Relaxed structures from a DFT study of these cases:
- bis(ethylbenzene)molybdenum adsorbed on a full inhibitor layer of 3-hexyne (bound by hexyne → C6H9* + ½ H2; 3.3 per nm²) on bare Mo(110)
- the reaction Mo(PhEt)2 → C16H19Mo* + H* (by C-H scission; Mo(PhEt)2 = bis(ethylbenzene)molybdenum) at a full inhibitor layer of 3-hexyne (bound by hexyne → C6H9* + ½ H2; 3.3 per nm²) on bare Mo(110)
- the reaction Mo(PhEt)2 → Mo(PhEt)* + PhEt* (Mo(PhEt)2 = bis(ethylbenzene)molybdenum) at a full inhibitor layer of 3-hexyne (bound by hexyne → C6H9* + ½ H2; 3.3 per nm²) on bare Mo(110)
- bis(ethylbenzene)molybdenum adsorbed on a full inhibitor layer of 3-hexyne (bound by hexyne → C6H9* + ½ H2; 3.3 per nm²), less one molecule per cell, on bare Mo(110)
- the reaction Mo(PhEt)2 → C16H19Mo* + H* (by C-H scission; Mo(PhEt)2 = bis(ethylbenzene)molybdenum) at a full inhibitor layer of 3-hexyne (bound by hexyne → C6H9* + ½ H2; 3.3 per nm²), less one molecule per cell, on bare Mo(110)

They can include metastable forms and reference structures, such as a clean host or a free molecule. Learned potentials proposed many of the starting structures, and made any amorphous part.

A slab (C46H65Mo89), relaxed in r2SCAN+rVV10 with the first 44 atoms held:
200
Lattice="12.9631 0 0 -6.1003 11.8623 0 0 0 32.5" pbc="T T F"
Mo 6.482 0 6
Mo 9.15 0.539 6
Mo 11.819 1.078 6
Mo 1.525 1.618 6
Mo 4.194 2.157 6
Mo 6.863 2.696 6
Mo 9.532 3.235 6
Mo -0.762 3.774 6
Mo 1.906 4.314 6
Mo 4.575 4.853 6
Mo 7.244 5.392 6
Mo -3.05 5.931 6
Mo -0.381 6.47 6
Mo 2.288 7.01 6
Mo 4.957 7.549 6
Mo 7.625 8.088 6
Mo -2.669 8.627 6
Mo 0 9.166 6
Mo 2.669 9.706 6
Mo 5.338 10.245 6
Mo -4.957 10.784 6
Mo -2.288 11.323 6
Mo 0 0 8.223
Mo 2.669 0.539 8.223
Mo 5.338 1.078 8.223
Mo 8.007 1.618 8.223
Mo 10.676 2.157 8.223
Mo 0.381 2.696 8.223
Mo 3.05 3.235 8.223
Mo 5.719 3.774 8.223
Mo 8.388 4.314 8.223
Mo -1.906 4.853 8.223
Mo 0.763 5.392 8.223
Mo 3.431 5.931 8.223
Mo 6.1 6.47 8.223
Mo 8.769 7.01 8.223
Mo -1.525 7.549 8.223
Mo 1.144 8.088 8.223
Mo 3.813 8.627 8.223
Mo 6.482 9.166 8.223
Mo -3.813 9.706 8.223
Mo -1.144 10.245 8.223
Mo 1.525 10.784 8.223
Mo 4.194 11.323 8.223
Mo 9.137 0.538 10.436
Mo 11.825 1.066 10.433
Mo 4.215 2.154 10.417
Mo 6.871 2.717 10.426
Mo 1.916 4.324 10.385
Mo -0.377 6.465 10.437
Mo 2.284 7.014 10.432
Mo -2.714 8.621 10.399
Mo 0.009 9.177 10.433
Mo 2.678 9.715 10.446
Mo 6.488 0.008 10.469
Mo 1.504 1.606 10.457
Mo 9.547 3.251 10.488
Mo -0.748 3.764 10.486
Mo 4.587 4.874 10.494
Mo 7.243 5.422 10.498
Mo -3.017 5.932 10.479
Mo 4.942 7.551 10.504
Mo 7.608 8.055 10.476
Mo 5.346 10.247 10.471
Mo -4.962 10.768 10.463
Mo -2.296 11.34 10.462
Mo 3.035 3.166 12.525
Mo 5.395 1.134 12.645
Mo 8.047 1.623 12.647
Mo 10.725 2.194 12.627
Mo 0.409 2.694 12.607
Mo 8.448 4.31 12.631
Mo 0.777 5.426 12.588
Mo -1.586 7.585 12.616
Mo 1.22 8.118 12.562
Mo 3.788 8.643 12.642
Mo 6.406 9.186 12.645
Mo -3.899 9.65 12.576
Mo -1.247 10.141 12.561
Mo 4.165 11.335 12.59
Mo 2.808 0.476 12.673
Mo 5.726 3.757 12.659
Mo 3.479 5.906 12.683
Mo 8.688 7.076 12.741
Mo 0.019 0.061 12.762
Mo -1.853 4.862 12.827
Mo 6.098 6.402 12.82
Mo 1.417 10.79 12.787
H -4.5 11.209 13.652
C 9.119 2.727 14.099
C 3.916 4.194 14.132
C -0.255 11.427 14.107
C -0.403 6.241 14.156
C 4.761 9.772 14.195
C 5.656 10.853 14.176
C -1.663 11.675 14.181
C 10.083 3.738 14.331
C 4.937 5.128 14.412
C 1.002 6.625 14.467
C -1.605 6.82 14.515
H 0.997 7.769 14.482
C 3.194 3.078 14.73
H 6.623 6.646 14.75
C 7.712 6.901 14.76
C 8.316 1.833 14.881
H 1.133 3.733 15.007
C 0.758 10.849 14.952
C 6.331 11.81 15.004
H 3.871 2.326 15.116
H 3.175 8.688 15.13
H 8.151 5.986 15.185
H 11.808 0.8 15.256
H 8.875 0.992 15.292
H 2.722 0.18 15.413
H 1.45 2.04 15.374
H 6.797 3.266 15.369
H -0.341 9.068 15.427
C 4.11 9.193 15.432
H 1.438 11.568 15.395
C 1.868 3.049 15.451
H 2.849 6.259 15.54
H 7.015 8.792 15.547
C -2.384 11.605 15.525
C 1.776 6.287 15.728
H -2.566 10.543 15.745
C 7.266 2.381 15.808
C 10.355 4.001 15.808
C 7.739 8.026 15.833
H 4.746 8.389 15.81
H -4.254 8.523 15.84
H -4.955 10.704 15.822
H -1.972 4.869 15.899
C 5.259 5.382 15.894
C -2.068 7.184 15.886
H -2.285 8.258 15.905
C 0.414 9.714 15.878
H 6.484 1.647 16
H 6.336 5.281 16.037
H -3.039 6.71 16.007
H -0.956 2.65 16.128
H 1.477 5.327 16.134
H 5.049 6.434 16.111
H 1.291 9.107 16.109
H 3.148 10.989 16.142
C -5.726 11.404 16.137
H 9.398 4.244 16.291
H 10.433 1.943 16.531
H 1.938 3.29 16.524
H 1.604 7.034 16.511
C 3.792 10.201 16.529
H 0.865 0.414 16.579
H 4.472 1.474 16.613
C 11.026 2.859 16.559
C 4.381 0.396 16.732
H 7.691 2.671 16.782
H 0.021 10.066 16.841
H 5.375 0.001 16.928
H 4.844 3.479 16.859
H 4.697 10.676 16.908
H 6.68 10.914 16.947
C 4.593 4.534 16.968
H 3.51 4.628 16.974
H -0.704 5.845 16.952
C -1.164 6.828 17.064
C 7.396 7.546 17.242
H -0.36 7.552 17.181
H 5.604 8.746 17.428
H 3.277 9.719 17.365
H 9.128 6.256 17.517
H 3.769 0.226 17.62
H 11.173 3.134 17.608
H 4.967 4.864 17.941
C 8.2 6.605 17.944
C 6.204 7.975 17.885
H -1.745 6.828 17.989
H -1.819 9.577 18.124
H -3.921 10.876 18.233
C 5.783 7.434 19.13
C 7.798 6.063 19.192
C -1.786 9.457 19.211
C -4.151 10.373 19.165
H 6.812 11.213 19.304
Mo 7.818 8.339 19.413
H -1.367 8.468 19.407
H 0.122 10.482 19.399
H 4.86 7.777 19.582
H 8.434 5.342 19.691
H -1.28 11.525 19.665
C 6.58 6.463 19.782
C -3.178 9.529 19.764
C -0.881 10.523 19.832
C -5.421 10.561 19.768
H 6.275 6.059 20.739
C -3.521 8.829 20.947
H -0.793 10.374 20.91
C 7.226 9.881 20.966
H -2.794 8.162 21.398
H 6.246 10.001 21.413
C 8.167 8.995 21.547
H 7.912 8.446 22.445

A slab (C30H45Mo88), relaxed in r2SCAN+rVV10 with the first 44 atoms held:
163
Lattice="12.9631 0 0 -6.1003 11.8623 0 0 0 25" pbc="T T F"
Mo 6.482 0 6
Mo 9.15 0.539 6
Mo 11.819 1.078 6
Mo 1.525 1.618 6
Mo 4.194 2.157 6
Mo 6.863 2.696 6
Mo 9.532 3.235 6
Mo -0.762 3.774 6
Mo 1.906 4.314 6
Mo 4.575 4.853 6
Mo 7.244 5.392 6
Mo -3.05 5.931 6
Mo -0.381 6.47 6
Mo 2.288 7.01 6
Mo 4.957 7.549 6
Mo 7.625 8.088 6
Mo -2.669 8.627 6
Mo 0 9.166 6
Mo 2.669 9.706 6
Mo 5.338 10.245 6
Mo -4.957 10.784 6
Mo -2.288 11.323 6
Mo 0 0 8.223
Mo 2.669 0.539 8.223
Mo 5.338 1.078 8.223
Mo 8.007 1.618 8.223
Mo 10.676 2.157 8.223
Mo 0.381 2.696 8.223
Mo 3.05 3.235 8.223
Mo 5.719 3.774 8.223
Mo 8.388 4.314 8.223
Mo -1.906 4.853 8.223
Mo 0.763 5.392 8.223
Mo 3.431 5.931 8.223
Mo 6.1 6.47 8.223
Mo 8.769 7.01 8.223
Mo -1.525 7.549 8.223
Mo 1.144 8.088 8.223
Mo 3.813 8.627 8.223
Mo 6.482 9.166 8.223
Mo -3.813 9.706 8.223
Mo -1.144 10.245 8.223
Mo 1.525 10.784 8.223
Mo 4.194 11.323 8.223
Mo 11.821 1.06 10.411
Mo 6.865 2.702 10.415
Mo 1.898 4.332 10.424
Mo -0.386 6.461 10.447
Mo 7.627 8.062 10.434
Mo -2.705 8.644 10.4
Mo 0.039 9.189 10.432
Mo 6.492 0.011 10.464
Mo 9.142 0.515 10.453
Mo 1.516 1.621 10.485
Mo 4.187 2.165 10.453
Mo 9.531 3.227 10.469
Mo -0.747 3.763 10.467
Mo 4.564 4.856 10.473
Mo 7.237 5.406 10.471
Mo 9.912 5.924 10.477
Mo 2.27 7.01 10.465
Mo 4.95 7.546 10.485
Mo 2.684 9.704 10.468
Mo 5.354 10.249 10.488
Mo -4.958 10.787 10.494
Mo -2.285 11.358 10.452
Mo -1.53 7.691 12.487
Mo -3.852 9.679 12.535
Mo -1.227 10.185 12.55
Mo 10.715 2.146 12.61
Mo 0.38 2.693 12.589
Mo 5.733 3.752 12.615
Mo 8.394 4.248 12.64
Mo 1.223 8.127 12.645
Mo 6.497 9.106 12.635
Mo 4.223 11.29 12.637
Mo 0.083 0.018 12.74
Mo 2.79 0.504 12.729
Mo 5.403 1.147 12.653
Mo 8.047 1.589 12.662
Mo 3.033 3.201 12.658
Mo 0.651 5.493 12.698
Mo 3.465 5.921 12.652
Mo 6.126 6.432 12.658
Mo 8.819 6.965 12.682
Mo 3.794 8.638 12.663
Mo -1.963 4.807 12.779
Mo 1.416 10.781 12.813
C -0.941 6.324 14.038
C 9.092 2.697 14.134
C -2.369 6.523 14.097
C -0.265 11.443 14.149
C 4.06 4.353 14.156
C 5.108 5.304 14.226
C 4.873 9.679 14.217
C 5.737 10.799 14.155
C -1.67 11.683 14.163
C 10.13 3.626 14.333
C 0.376 6.642 14.593
H 0.561 7.761 14.56
C 8.332 1.762 14.912
C 3.486 3.245 14.877
H 8.683 7.18 14.882
C 0.741 10.829 14.972
C 6.717 11.404 15
H 2.594 0.298 15.175
H 4.243 2.552 15.235
H 8.938 0.966 15.349
H 6.656 3.042 15.344
H 1.456 3.84 15.263
C -3.291 6.796 15.26
H 1.513 11.511 15.313
H 12.568 0.525 15.389
H 6.2 6.739 15.384
H 3.602 8.411 15.394
C -2.545 11.655 15.4
C 5.737 5.752 15.539
H 7.973 9.699 15.46
H -0.599 2.57 15.606
C 4.417 9.134 15.561
H -2.826 10.616 15.577
H -2.5 8.736 15.746
H -0.417 9.146 15.667
C 7.229 2.244 15.821
C 2.265 3.299 15.756
C 10.593 3.784 15.782
H 6.575 5.082 15.764
H 9.401 5.866 15.762
H -1.809 4.711 15.907
H 1.907 2.286 15.962
C 0.788 6.216 15.988
H 5.235 8.554 16.003
C 0.432 9.753 15.979
C 7.465 10.524 15.973
H 6.537 1.438 16.067
H 10.938 1.673 16.144
H 1.873 6.149 16.083
H 1.291 9.093 16.121
H 3.128 10.774 16.108
C 11.468 2.624 16.232
H 0.369 5.241 16.234
C -2.77 7.813 16.261
H 9.712 3.84 16.432
H 3.925 6.431 16.52
C 3.951 10.206 16.538
H -4.759 11.083 16.544
C 4.112 0.357 16.706
H 4.246 1.436 16.684
H 2.454 3.79 16.722
C 4.792 5.805 16.732
H 0.426 6.93 16.738
H 6.778 10.076 16.702
H 7.629 2.632 16.77
H -1.876 7.43 16.758
H 4.755 10.908 16.766
H -1.028 11.766 16.943
H 4.434 4.805 16.981
H -3.519 8.043 17.021
H 0.197 10.175 16.965
H -1.182 2.749 17.272
H 3.421 0.128 17.522
H 3.607 9.759 17.473
H 5.301 6.213 17.609

A slab (C40H56Mo89), relaxed in r2SCAN+rVV10 with the first 44 atoms held:
185
Lattice="12.9631 0 0 -6.1003 11.8623 0 0 0 30" pbc="T T F"
Mo 6.482 0 6
Mo 9.15 0.539 6
Mo 11.819 1.078 6
Mo 1.525 1.618 6
Mo 4.194 2.157 6
Mo 6.863 2.696 6
Mo 9.532 3.235 6
Mo -0.762 3.774 6
Mo 1.906 4.314 6
Mo 4.575 4.853 6
Mo 7.244 5.392 6
Mo -3.05 5.931 6
Mo -0.381 6.47 6
Mo 2.288 7.01 6
Mo 4.957 7.549 6
Mo 7.625 8.088 6
Mo -2.669 8.627 6
Mo 0 9.166 6
Mo 2.669 9.706 6
Mo 5.338 10.245 6
Mo -4.957 10.784 6
Mo -2.288 11.323 6
Mo 0 0 8.223
Mo 2.669 0.539 8.223
Mo 5.338 1.078 8.223
Mo 8.007 1.618 8.223
Mo 10.676 2.157 8.223
Mo 0.381 2.696 8.223
Mo 3.05 3.235 8.223
Mo 5.719 3.774 8.223
Mo 8.388 4.314 8.223
Mo -1.906 4.853 8.223
Mo 0.763 5.392 8.223
Mo 3.431 5.931 8.223
Mo 6.1 6.47 8.223
Mo 8.769 7.01 8.223
Mo -1.525 7.549 8.223
Mo 1.144 8.088 8.223
Mo 3.813 8.627 8.223
Mo 6.482 9.166 8.223
Mo -3.813 9.706 8.223
Mo -1.144 10.245 8.223
Mo 1.525 10.784 8.223
Mo 4.194 11.323 8.223
Mo 9.155 0.535 10.433
Mo 11.825 1.065 10.399
Mo 6.866 2.706 10.404
Mo 1.898 4.329 10.425
Mo 7.636 8.062 10.444
Mo -2.691 8.655 10.424
Mo 0.026 9.192 10.436
Mo -2.287 11.343 10.437
Mo 1.517 1.631 10.467
Mo 4.2 2.151 10.464
Mo 9.526 3.232 10.474
Mo -0.758 3.774 10.474
Mo 4.562 4.847 10.477
Mo 7.236 5.401 10.479
Mo 9.909 5.929 10.502
Mo -0.385 6.464 10.466
Mo 2.27 7.004 10.462
Mo 4.951 7.542 10.485
Mo 2.668 9.698 10.472
Mo 5.353 10.244 10.481
Mo -4.951 10.777 10.477
Mo 0.384 11.86 10.452
Mo -1.501 7.732 12.501
Mo -3.786 9.755 12.549
Mo 2.688 0.533 12.646
Mo 5.309 1.066 12.582
Mo 7.981 1.513 12.612
Mo 10.708 2.146 12.596
Mo 0.353 2.732 12.593
Mo 5.719 3.751 12.613
Mo 3.456 5.912 12.649
Mo 6.507 9.111 12.622
Mo -1.121 10.267 12.591
Mo 1.505 10.735 12.641
Mo 4.235 11.268 12.619
Mo 0.071 0.03 12.704
Mo 3.012 3.178 12.673
Mo 8.378 4.198 12.673
Mo 0.637 5.508 12.708
Mo 6.132 6.416 12.662
Mo 8.829 6.972 12.684
Mo 1.239 8.141 12.69
Mo 3.82 8.616 12.675
Mo -2.004 4.795 12.818
C -0.947 6.319 14.044
C 9.056 2.558 14.11
C 4.076 4.28 14.149
C -2.372 6.542 14.093
C 5.793 10.785 14.134
C 5.055 5.305 14.211
C 4.907 9.681 14.219
C 10.039 3.55 14.336
C 0.359 6.712 14.592
H 0.46 7.852 14.583
C 8.386 1.488 14.823
C 3.492 3.191 14.901
H 8.677 7.152 14.907
C 6.763 11.465 14.943
H 9.06 0.711 15.18
H 6.505 2.42 15.312
H 4.232 2.478 15.267
H 1.478 3.828 15.323
H 6.145 6.792 15.304
C -3.256 6.877 15.267
H 12.551 0.556 15.358
H 7.952 9.721 15.383
C 5.543 5.894 15.523
H 3.826 8.29 15.453
H -2.66 8.93 15.511
C 4.474 9.167 15.584
H -0.689 2.546 15.693
C 7.239 1.746 15.759
C 2.299 3.305 15.815
C 10.481 3.732 15.789
H 7.234 4.59 15.833
H -1.921 4.661 15.901
H 9.525 5.988 15.874
H 2.814 10.51 15.926
C -5.312 10.662 15.859
H 6.737 0.811 15.996
H 1.92 6.231 16.022
C 0.829 6.285 15.971
H 1.938 2.307 16.086
H 4.671 6.258 16.081
C -2.746 8.025 16.118
H 5.362 8.812 16.122
H -1.166 10.233 16.139
H -4.403 11.199 16.139
H 3.508 0.41 16.16
H 10.845 1.63 16.191
H 0.429 5.305 16.231
C 11.355 2.59 16.284
H 9.586 3.806 16.421
C 6.362 4.95 16.387
C 3.744 10.21 16.418
H -1.758 7.794 16.524
H 4.365 11.1 16.551
H 7.568 2.198 16.706
H 2.53 3.849 16.744
H 5.775 4.08 16.688
H 0.49 6.995 16.737
H 7.124 10.409 16.792
C 4.298 0.3 16.895
H -3.421 8.231 16.948
C -0.998 11 16.886
H -1.334 2.734 17.333
H 6.71 5.459 17.291
H 3.496 9.816 17.407
C 4.537 1.316 17.848
H 0.673 9.97 17.809
C 0.055 10.862 17.822
H 3.91 2.199 17.869
H 9.056 0.387 18.173
H -4.347 9.527 18.347
C 6.416 0.013 18.78
C 5.588 1.168 18.787
Mo -1.876 11.231 18.991
H 8.54 1.78 19.119
C 8.784 0.717 19.177
C -3.752 9.938 19.152
H -4.873 11.794 19.229
H -2.41 8.233 19.262
H 5.768 1.944 19.523
C -2.653 9.208 19.67
C -4.055 11.225 19.654
C 1.491 11.778 19.708
H 9.656 0.602 19.824
H 1.77 10.727 19.827
H -0.272 8.334 20.521
H 7.31 0.286 20.699
C -1.851 9.747 20.715
C -3.265 11.775 20.696
H 2.619 0.902 21.079
C -2.181 11.029 21.228
C -0.723 8.95 21.305
H 0.055 9.634 21.657
H -1.569 11.458 22.014
H -1.958 7.36 22.117
C -1.194 8.062 22.457
H -0.366 7.488 22.876
H -1.631 8.664 23.257

A slab (C40H56Mo89), relaxed in r2SCAN+rVV10 with the first 44 atoms held:
185
Lattice="12.9631 0 0 -6.1003 11.8623 0 0 0 30" pbc="T T F"
Mo 6.482 0 6
Mo 9.15 0.539 6
Mo 11.819 1.078 6
Mo 1.525 1.618 6
Mo 4.194 2.157 6
Mo 6.863 2.696 6
Mo 9.532 3.235 6
Mo -0.762 3.774 6
Mo 1.906 4.314 6
Mo 4.575 4.853 6
Mo 7.244 5.392 6
Mo -3.05 5.931 6
Mo -0.381 6.47 6
Mo 2.288 7.01 6
Mo 4.957 7.549 6
Mo 7.625 8.088 6
Mo -2.669 8.627 6
Mo 0 9.166 6
Mo 2.669 9.706 6
Mo 5.338 10.245 6
Mo -4.957 10.784 6
Mo -2.288 11.323 6
Mo 0 0 8.223
Mo 2.669 0.539 8.223
Mo 5.338 1.078 8.223
Mo 8.007 1.618 8.223
Mo 10.676 2.157 8.223
Mo 0.381 2.696 8.223
Mo 3.05 3.235 8.223
Mo 5.719 3.774 8.223
Mo 8.388 4.314 8.223
Mo -1.906 4.853 8.223
Mo 0.763 5.392 8.223
Mo 3.431 5.931 8.223
Mo 6.1 6.47 8.223
Mo 8.769 7.01 8.223
Mo -1.525 7.549 8.223
Mo 1.144 8.088 8.223
Mo 3.813 8.627 8.223
Mo 6.482 9.166 8.223
Mo -3.813 9.706 8.223
Mo -1.144 10.245 8.223
Mo 1.525 10.784 8.223
Mo 4.194 11.323 8.223
Mo 9.159 0.531 10.431
Mo 11.821 1.066 10.406
Mo 6.87 2.697 10.408
Mo 1.899 4.332 10.425
Mo 7.635 8.061 10.441
Mo -2.691 8.655 10.422
Mo 0.029 9.191 10.432
Mo -2.287 11.344 10.435
Mo 1.516 1.634 10.465
Mo 4.197 2.151 10.461
Mo 9.527 3.227 10.476
Mo -0.759 3.773 10.478
Mo 4.563 4.847 10.476
Mo 7.235 5.402 10.471
Mo 9.911 5.928 10.497
Mo -0.383 6.465 10.464
Mo 2.276 7.005 10.471
Mo 4.951 7.543 10.488
Mo 2.669 9.699 10.476
Mo 5.353 10.244 10.482
Mo -4.951 10.776 10.471
Mo 0.382 11.86 10.451
Mo -1.494 7.731 12.488
Mo -3.785 9.758 12.543
Mo 2.683 0.54 12.639
Mo 5.301 1.064 12.583
Mo 7.96 1.521 12.623
Mo 10.682 2.145 12.615
Mo 0.348 2.739 12.594
Mo 5.714 3.75 12.599
Mo 6.511 9.115 12.621
Mo -1.121 10.264 12.589
Mo 1.505 10.731 12.636
Mo 4.229 11.266 12.631
Mo 0.062 0.04 12.69
Mo 3.017 3.184 12.666
Mo 8.371 4.218 12.651
Mo 0.637 5.505 12.708
Mo 3.467 5.915 12.671
Mo 6.126 6.412 12.66
Mo 8.826 6.973 12.683
Mo 1.242 8.137 12.696
Mo 3.827 8.62 12.688
Mo -2.01 4.795 12.818
C -0.955 6.323 14.035
C 9.019 2.583 14.116
C -2.377 6.558 14.081
C 5.829 10.777 14.127
C 4.07 4.276 14.168
C 5.096 5.255 14.234
C 4.936 9.681 14.229
C 10 3.579 14.335
C 0.345 6.689 14.605
H 0.475 7.824 14.604
C 8.201 1.648 14.86
C 3.484 3.166 14.893
H 8.696 7.26 14.883
C 6.756 11.533 14.927
H 6.536 2.967 15.214
C -3.244 6.96 15.247
H 12.458 0.589 15.348
H 8.737 0.805 15.297
H 4.218 2.456 15.278
H 1.46 3.812 15.261
H 6.151 6.712 15.402
H -2.479 8.972 15.387
H -4.814 9.941 15.358
C 5.734 5.703 15.544
H 3.894 8.301 15.509
C 4.555 9.171 15.61
C 7.062 2.147 15.711
H 6.6 5.06 15.74
H -0.762 2.588 15.758
C 2.247 3.238 15.753
C 10.409 3.781 15.794
C -5.236 10.83 15.841
H 6.341 1.35 15.9
H 1.858 2.229 15.925
H -1.987 4.706 15.909
H 9.51 6.103 15.891
C 0.772 6.233 15.988
C -2.68 8.122 16.047
H 2.932 10.54 16.005
H 1.858 6.157 16.069
H 5.463 8.81 16.11
H -2.3 11.262 16.092
H -4.407 11.485 16.122
H 10.748 1.676 16.193
H 0.348 5.255 16.22
C 11.261 2.633 16.315
H -0.279 9.824 16.275
H 9.5 3.869 16.403
H -1.737 7.837 16.517
C 3.875 10.231 16.465
H 3.913 6.29 16.57
H 4.511 11.115 16.565
H 7.403 2.515 16.689
H 2.435 3.705 16.732
C 4.808 5.693 16.754
H 0.425 6.937 16.757
H -3.371 8.449 16.825
H 7.241 10.503 16.773
C -1.545 11.491 16.836
C -0.398 10.673 16.94
H 4.492 4.675 16.984
H 11.495 2.766 17.375
H 3.663 9.847 17.467
H 3.526 1.375 17.62
H 5.316 6.103 17.63
C 4.409 0.75 17.691
C 0.596 10.971 17.9
H 1.463 10.328 17.994
H 9.151 0.982 18.17
C 5.423 1.057 18.634
C 6.575 0.237 18.755
H 8.341 2.424 18.781
H -2.159 7.823 18.831
H -4.1 9.404 18.785
Mo -1.379 10.792 19.026
C 8.752 1.454 19.071
H 5.312 1.917 19.285
H 0.245 7.535 19.363
C -2.164 8.694 19.476
C -3.265 9.586 19.451
C 7.679 0.575 19.717
H 9.581 1.631 19.76
H 2.032 11.508 20.073
C -1.045 8.937 20.314
C -3.272 10.725 20.295
H -4.109 11.412 20.274
C 0.096 7.961 20.36
H 7.258 1.079 20.592
H 1.017 8.493 20.617
H -1.064 6.288 21.114
C -1.063 10.086 21.152
C -2.173 10.968 21.151
H 0.675 6.133 21.387
C -0.157 6.839 21.369
H -0.209 10.294 21.786
H -2.168 11.842 21.79
H -0.285 7.242 22.375

A slab (C24H36Mo88), relaxed in r2SCAN+rVV10 with the first 44 atoms held:
148
Lattice="12.9631 0 0 -6.1003 11.8623 0 0 0 25" pbc="T T F"
Mo 6.482 0 6
Mo 9.15 0.539 6
Mo 11.819 1.078 6
Mo 1.525 1.618 6
Mo 4.194 2.157 6
Mo 6.863 2.696 6
Mo 9.532 3.235 6
Mo -0.762 3.774 6
Mo 1.906 4.314 6
Mo 4.575 4.853 6
Mo 7.244 5.392 6
Mo -3.05 5.931 6
Mo -0.381 6.47 6
Mo 2.288 7.01 6
Mo 4.957 7.549 6
Mo 7.625 8.088 6
Mo -2.669 8.627 6
Mo 0 9.166 6
Mo 2.669 9.706 6
Mo 5.338 10.245 6
Mo -4.957 10.784 6
Mo -2.288 11.323 6
Mo 0 0 8.223
Mo 2.669 0.539 8.223
Mo 5.338 1.078 8.223
Mo 8.007 1.618 8.223
Mo 10.676 2.157 8.223
Mo 0.381 2.696 8.223
Mo 3.05 3.235 8.223
Mo 5.719 3.774 8.223
Mo 8.388 4.314 8.223
Mo -1.906 4.853 8.223
Mo 0.763 5.392 8.223
Mo 3.431 5.931 8.223
Mo 6.1 6.47 8.223
Mo 8.769 7.01 8.223
Mo -1.525 7.549 8.223
Mo 1.144 8.088 8.223
Mo 3.813 8.627 8.223
Mo 6.482 9.166 8.223
Mo -3.813 9.706 8.223
Mo -1.144 10.245 8.223
Mo 1.525 10.784 8.223
Mo 4.194 11.323 8.223
Mo 9.159 0.532 10.433
Mo 11.821 1.068 10.403
Mo 6.87 2.699 10.408
Mo 1.897 4.331 10.422
Mo 7.634 8.059 10.44
Mo -2.692 8.655 10.424
Mo 0.029 9.191 10.434
Mo -2.287 11.344 10.435
Mo 1.515 1.632 10.463
Mo 4.197 2.151 10.46
Mo 9.526 3.228 10.479
Mo -0.761 3.772 10.478
Mo 4.562 4.848 10.476
Mo 7.235 5.401 10.475
Mo 9.909 5.928 10.504
Mo -0.383 6.465 10.463
Mo 2.277 7.005 10.469
Mo 4.951 7.542 10.488
Mo 2.671 9.7 10.476
Mo 5.352 10.245 10.481
Mo -4.952 10.776 10.472
Mo 0.384 11.86 10.452
Mo -1.494 7.729 12.491
Mo -3.785 9.754 12.541
Mo 2.685 0.54 12.638
Mo 5.304 1.065 12.583
Mo 7.959 1.52 12.628
Mo 10.683 2.145 12.614
Mo 0.347 2.738 12.593
Mo 5.716 3.746 12.6
Mo 6.512 9.107 12.618
Mo -1.118 10.265 12.588
Mo 1.506 10.732 12.636
Mo 4.238 11.267 12.63
Mo 0.063 0.039 12.686
Mo 3.018 3.182 12.66
Mo 8.37 4.213 12.663
Mo 0.637 5.505 12.696
Mo 3.468 5.91 12.668
Mo 6.129 6.407 12.664
Mo 8.833 6.973 12.689
Mo 1.241 8.136 12.691
Mo 3.828 8.619 12.684
Mo -2.013 4.795 12.826
C -0.944 6.318 14.035
C 9.017 2.575 14.126
C -2.363 6.567 14.1
C 5.848 10.765 14.131
C 4.066 4.27 14.166
C 5.094 5.246 14.232
C 4.936 9.686 14.223
C 10.004 3.566 14.34
C 0.363 6.685 14.589
H 0.483 7.82 14.607
C 8.241 1.598 14.864
C 3.498 3.148 14.886
C 6.816 11.486 14.916
H 8.755 7.309 14.952
H 1.45 3.724 15.245
H 8.823 0.764 15.255
H 4.245 2.449 15.268
C -3.196 6.969 15.295
H -4.831 9.811 15.253
H 12.557 0.539 15.378
H 6.55 2.848 15.361
H 6.188 6.683 15.391
C 5.738 5.689 15.54
H 3.901 8.264 15.456
H -2.374 8.964 15.505
C 4.517 9.164 15.588
H -0.744 2.551 15.701
C 2.258 3.184 15.743
H 6.583 5.021 15.747
C 7.123 2.02 15.788
C 10.44 3.761 15.791
C -5.136 10.739 15.753
H 1.911 2.165 15.932
H -1.95 4.682 15.898
H 9.548 6.099 15.918
C 0.833 6.193 15.945
H 2.818 10.462 15.878
H -4.233 11.331 15.926
H 6.432 1.191 15.967
H 1.918 6.08 15.976
C -2.581 8.088 16.127
H 5.414 8.846 16.133
H 10.775 1.653 16.189
H 0.388 5.226 16.177
C 11.298 2.606 16.289
H 9.545 3.852 16.418
C 3.739 10.19 16.401
H 4.33 11.097 16.548
H 3.937 6.353 16.555
H -1.637 7.755 16.562
H 2.43 3.671 16.715
C 4.806 5.723 16.745
H 0.545 6.892 16.74
H 7.416 10.465 16.736
H 7.505 2.347 16.767
H -3.249 8.387 16.937
H 4.449 4.72 16.98
H -1.394 2.743 17.339
H 3.47 9.792 17.382
H 5.325 6.117 17.621
